Relaxed structures: Fm-3m Ag(111) on P-6m2 TaN(11-20)

4 cells of Ag(111) on 2 of TaN(11-20), with [1-10] along [0001]; the film is strained by +1.5% and −0.2% in the plane and −0.3% along its normal. The learned potential PET-MAD placed the film on the substrate, for up to three pairs of terminations. DFT then relaxed up to 6 Å on each side of the interface, with the rest of the substrate held and the rest of the film rigid, and the same atoms of each slab alone.

The interface (Ag20N16Ta16), relaxed in r2SCAN+rVV10:
52
Lattice="-5.7615 0 0 -2.8808 -5.0758 0 0 0 35.84" pbc="T T F"
Ta -5.757 -2.665 7.031
Ta -2.876 -2.665 7.031
N -7.197 -4.141 7.075
N -4.316 -4.141 7.075
Ta -8.637 -5.068 8.356
Ta -5.756 -5.068 8.356
N -4.32 -1.694 8.38
N -1.439 -1.694 8.38
N -7.202 -4.232 9.889
N -4.322 -4.232 9.889
Ta -5.759 -2.539 9.872
Ta -2.878 -2.539 9.872
N -4.322 -1.681 11.329
N -1.441 -1.681 11.329
Ta -5.76 0 11.324
Ta -2.879 0 11.324
N -7.202 -4.223 12.794
N -4.321 -4.223 12.794
Ta -5.761 -2.535 12.801
Ta -2.881 -2.535 12.801
N -4.321 -1.695 14.25
N -1.441 -1.695 14.25
Ta -5.761 -5.069 14.26
Ta -2.881 -5.069 14.26
N -7.2 -4.21 15.745
N -4.319 -4.21 15.745
Ta -5.762 -2.522 15.759
Ta -2.881 -2.522 15.758
N -4.322 -1.583 17.009
N -1.442 -1.583 17.008
Ta -5.758 -0.072 17.16
Ta -2.877 -0.072 17.16
Ag -5.76 -2.22 19.44
Ag -2.88 -2.219 19.443
Ag -7.197 -4.673 19.58
Ag -4.315 -4.673 19.58
Ag -4.325 -1.327 21.826
Ag -1.444 -1.327 21.826
Ag -5.766 -3.84 21.89
Ag -2.885 -3.84 21.89
Ag -7.227 -2.99 24.19
Ag -4.347 -2.99 24.19
Ag -5.787 -0.452 24.19
Ag -2.906 -0.452 24.19
Ag -7.227 -4.679 26.53
Ag -4.346 -4.679 26.53
Ag -5.787 -2.141 26.53
Ag -2.906 -2.141 26.53
Ag -5.787 -3.824 28.878
Ag -2.907 -3.824 28.878
Ag -4.347 -1.286 28.878
Ag -1.466 -1.286 28.878

The strained slab of Fm-3m Ag(111) alone (Ag20), relaxed in r2SCAN+rVV10:
20
Lattice="-5.7615 0 0 -2.8808 -5.0758 0 0 0 22.4" pbc="T T F"
Ag -7.208 -4.697 6.517
Ag -4.33 -4.698 6.518
Ag -5.767 -2.159 6.517
Ag -2.889 -2.16 6.515
Ag -5.768 -3.834 8.864
Ag -2.886 -3.834 8.865
Ag -4.326 -1.298 8.864
Ag -1.445 -1.297 8.863
Ag -7.208 -2.967 11.197
Ag -4.328 -2.967 11.197
Ag -5.768 -0.429 11.197
Ag -2.887 -0.429 11.197
Ag -7.208 -4.656 13.537
Ag -4.327 -4.656 13.537
Ag -5.768 -2.118 13.537
Ag -2.887 -2.118 13.537
Ag -5.768 -3.801 15.885
Ag -2.888 -3.801 15.885
Ag -4.328 -1.263 15.885
Ag -1.447 -1.263 15.885
